Relaxed surfaces of Mn3N (Cmcm)

Miller indices refer to the conventional cell with roughly a = 3.9 Å, b = 12.3 Å, c = 4.1 Å. A slab's termination, or an adsorbate's site, needn't be the most stable one. Unless it was free, the lattice is the bulk crystal's, which may come from another functional.

A (010) slab with C added as an adsorbate (1 C, 48 Mn and 16 N atoms, net moment 56.6 μB), relaxed in r2SCAN with the first 32 atoms held:
65
Lattice="0 8.1204 0 -7.88 -4.0602 0 0 0 24.1936" pbc="T T F"
N -3.94 -1.015 5.907
N -3.94 3.045 5.907
N 0 3.045 5.907
N 0 7.105 5.907
Mn -5.91 -1.015 6.037
Mn -1.97 -1.015 6.037
Mn -5.91 3.045 6.037
Mn -1.97 3.045 6.037
Mn -3.94 1.015 6.071
Mn 0 1.015 6.071
Mn -3.94 5.075 6.071
Mn 0 5.075 6.071
Mn -5.91 -3.045 7.86
Mn -3.94 -1.015 7.881
Mn -5.91 1.015 7.86
Mn -1.97 1.015 7.86
Mn -3.94 3.045 7.881
Mn 0 3.045 7.881
Mn -1.97 5.075 7.86
Mn 0 7.105 7.881
Mn -3.94 1.015 9.723
Mn 0 1.015 9.723
Mn -3.94 5.075 9.723
Mn 0 5.075 9.723
N -5.91 -3.045 9.766
Mn -5.91 -1.015 9.799
Mn -1.97 -1.015 9.799
N -5.91 1.015 9.766
N -1.97 1.015 9.766
Mn -5.91 3.045 9.799
Mn -1.97 3.045 9.799
N -1.97 5.075 9.766
N -1.97 3.045 11.847
Mn -5.91 -3.045 11.903
N -5.906 -1.015 11.95
N -1.97 -1.015 11.933
Mn -5.91 1.015 11.903
Mn -1.97 1.012 11.885
N -5.914 3.045 11.95
Mn -1.97 5.078 11.885
Mn -7.876 -1.015 11.965
Mn -3.94 -1.015 11.978
Mn -3.944 3.045 11.965
Mn 0 7.105 11.978
Mn -1.97 3.045 13.749
Mn -1.97 -1.015 13.842
Mn -3.917 1.024 13.832
Mn -0.023 1.024 13.832
Mn -3.917 5.066 13.832
Mn -0.023 5.066 13.832
Mn -5.908 -1.015 13.858
Mn -5.912 3.045 13.858
Mn -5.91 -3.045 15.614
Mn -3.882 -1.015 15.613
Mn -5.91 1.015 15.614
Mn -0.058 7.105 15.613
Mn -3.923 3.045 15.727
C -1.97 3.045 15.747
Mn -0.017 3.045 15.727
N -7.847 -3.094 15.802
N -3.972 0.967 15.802
N -7.847 1.063 15.802
Mn -1.97 1.085 15.76
Mn -1.97 5.005 15.76
N -3.972 5.124 15.802

A (010) slab with O added as an adsorbate (48 Mn, 16 N and 1 O atoms, net moment 60.1 μB), relaxed in r2SCAN with the first 32 atoms held:
65
Lattice="0 8.1204 0 -7.88 -4.0602 0 0 0 24.1936" pbc="T T F"
N -3.94 -1.015 5.907
N -3.94 3.045 5.907
N 0 3.045 5.907
N 0 7.105 5.907
Mn -5.91 -1.015 6.037
Mn -1.97 -1.015 6.037
Mn -5.91 3.045 6.037
Mn -1.97 3.045 6.037
Mn -3.94 1.015 6.071
Mn 0 1.015 6.071
Mn -3.94 5.075 6.071
Mn 0 5.075 6.071
Mn -5.91 -3.045 7.86
Mn -3.94 -1.015 7.881
Mn -5.91 1.015 7.86
Mn -1.97 1.015 7.86
Mn -3.94 3.045 7.881
Mn 0 3.045 7.881
Mn -1.97 5.075 7.86
Mn 0 7.105 7.881
Mn -3.94 1.015 9.723
Mn 0 1.015 9.723
Mn -3.94 5.075 9.723
Mn 0 5.075 9.723
N -5.91 -3.045 9.766
Mn -5.91 -1.015 9.799
Mn -1.97 -1.015 9.799
N -5.91 1.015 9.766
N -1.97 1.015 9.766
Mn -5.91 3.045 9.799
Mn -1.97 3.045 9.799
N -1.97 5.075 9.766
Mn -5.91 -3.045 11.887
N -5.907 -1.015 11.913
N -1.97 -1.015 11.946
Mn -5.91 1.015 11.887
Mn -1.97 1.013 11.899
N -5.913 3.045 11.913
N -1.97 3.045 11.923
Mn -1.97 5.077 11.899
Mn -3.937 -1.015 11.978
Mn -3.939 3.045 11.961
Mn -0.001 3.045 11.961
Mn -0.003 7.105 11.978
Mn -5.939 -1.015 13.815
Mn -1.97 -1.015 13.841
Mn -3.903 0.981 13.783
Mn -0.037 0.981 13.783
Mn -5.881 3.045 13.815
Mn -1.97 3.045 13.834
Mn -3.903 5.109 13.783
Mn -0.037 5.109 13.783
Mn -5.91 -3.045 15.598
Mn -7.829 -1.015 15.584
Mn -4.019 -1.015 15.644
Mn -5.91 1.015 15.598
Mn -7.801 3.045 15.644
Mn -3.991 3.045 15.584
N -7.849 -2.998 15.748
N -7.849 0.968 15.748
N -3.971 1.062 15.748
Mn -1.97 1.085 15.678
N -3.971 5.028 15.748
Mn -1.97 5.005 15.678
O -1.97 -1.015 15.849

A (010) slab with C added as an adsorbate (1 C, 48 Mn and 16 N atoms, net moment 58.5 μB), relaxed in r2SCAN with the first 32 atoms held:
65
Lattice="0 8.1204 0 -7.88 -4.0602 0 0 0 24.1936" pbc="T T F"
N -3.94 -1.015 5.907
N -3.94 3.045 5.907
N 0 3.045 5.907
N 0 7.105 5.907
Mn -5.91 -1.015 6.037
Mn -1.97 -1.015 6.037
Mn -5.91 3.045 6.037
Mn -1.97 3.045 6.037
Mn -3.94 1.015 6.071
Mn 0 1.015 6.071
Mn -3.94 5.075 6.071
Mn 0 5.075 6.071
Mn -5.91 -3.045 7.86
Mn -3.94 -1.015 7.881
Mn -5.91 1.015 7.86
Mn -1.97 1.015 7.86
Mn -3.94 3.045 7.881
Mn 0 3.045 7.881
Mn -1.97 5.075 7.86
Mn 0 7.105 7.881
Mn -3.94 1.015 9.723
Mn 0 1.015 9.723
Mn -3.94 5.075 9.723
Mn 0 5.075 9.723
N -5.91 -3.045 9.766
Mn -5.91 -1.015 9.799
Mn -1.97 -1.015 9.799
N -5.91 1.015 9.766
N -1.97 1.015 9.766
Mn -5.91 3.045 9.799
Mn -1.97 3.045 9.799
N -1.97 5.075 9.766
N -5.909 3.045 11.84
Mn -5.909 -3.041 11.886
N -5.906 -1.015 11.943
N -1.97 -1.015 11.947
Mn -5.909 1.011 11.886
Mn -1.966 1.01 11.902
N -1.963 3.045 11.943
Mn -1.966 5.08 11.902
Mn -7.878 -1.015 11.983
Mn -3.935 -1.015 11.986
Mn -3.933 3.045 11.954
Mn -0.003 7.105 11.962
Mn -5.877 3.045 13.736
Mn -5.928 -1.015 13.849
Mn -3.908 0.98 13.816
Mn -0.025 0.951 13.819
Mn -1.971 3.045 13.847
Mn -3.908 5.11 13.816
Mn -0.025 5.139 13.819
Mn -1.963 7.105 13.827
Mn -7.847 -1.015 15.569
Mn -3.959 -1.015 15.584
Mn -1.962 0.996 15.596
Mn -1.962 5.095 15.596
Mn -5.902 1.089 15.712
Mn -7.861 3.045 15.704
C -5.908 3.045 15.732
Mn -3.952 3.045 15.695
Mn -5.902 5.001 15.712
N -3.901 0.972 15.792
N -0.024 1.068 15.792
N -0.024 5.022 15.792
N -3.901 5.118 15.792

A (010) slab (48 Mn and 16 N atoms, net moment 60.3 μB), relaxed in r2SCAN with the first 32 atoms held:
64
Lattice="0 8.1204 0 -7.88 -4.0602 0 0 0 24.1936" pbc="T T F"
N -3.94 -1.015 5.907
N -3.94 3.045 5.907
N 0 3.045 5.907
N 0 7.105 5.907
Mn -5.91 -1.015 6.037
Mn -1.97 -1.015 6.037
Mn -5.91 3.045 6.037
Mn -1.97 3.045 6.037
Mn -3.94 1.015 6.071
Mn 0 1.015 6.071
Mn -3.94 5.075 6.071
Mn 0 5.075 6.071
Mn -5.91 -3.045 7.86
Mn -3.94 -1.015 7.881
Mn -5.91 1.015 7.86
Mn -1.97 1.015 7.86
Mn -3.94 3.045 7.881
Mn 0 3.045 7.881
Mn -1.97 5.075 7.86
Mn 0 7.105 7.881
Mn -3.94 1.015 9.723
Mn 0 1.015 9.723
Mn -3.94 5.075 9.723
Mn 0 5.075 9.723
N -5.91 -3.045 9.766
Mn -5.91 -1.015 9.799
Mn -1.97 -1.015 9.799
N -5.91 1.015 9.766
N -1.97 1.015 9.766
Mn -5.91 3.045 9.799
Mn -1.97 3.045 9.799
N -1.97 5.075 9.766
Mn -5.91 -3.045 11.894
N -5.908 -1.015 11.935
N -1.97 -1.015 11.943
Mn -5.91 1.015 11.894
Mn -1.97 1.011 11.897
N -5.911 3.045 11.909
N -1.97 3.045 11.933
Mn -1.97 5.08 11.897
Mn -3.937 -1.015 11.978
Mn -3.939 3.045 11.964
Mn -0.001 3.045 11.976
Mn -0.003 7.105 11.969
Mn -5.927 -1.015 13.834
Mn -3.897 0.973 13.792
Mn -0.044 0.967 13.793
Mn -5.89 3.045 13.808
Mn -1.974 3.045 13.831
Mn -3.897 5.117 13.792
Mn -0.044 5.124 13.793
Mn -1.968 7.105 13.82
Mn -7.875 -1.015 15.561
Mn -3.936 -1.015 15.572
Mn -5.91 1.042 15.602
Mn -1.97 1 15.6
Mn -7.864 3.045 15.587
Mn -3.964 3.045 15.577
Mn -5.91 5.048 15.602
Mn -1.97 5.09 15.6
N -7.877 -3.039 15.77
N -7.877 1.009 15.77
N -3.944 1.02 15.769
N -3.944 5.07 15.769
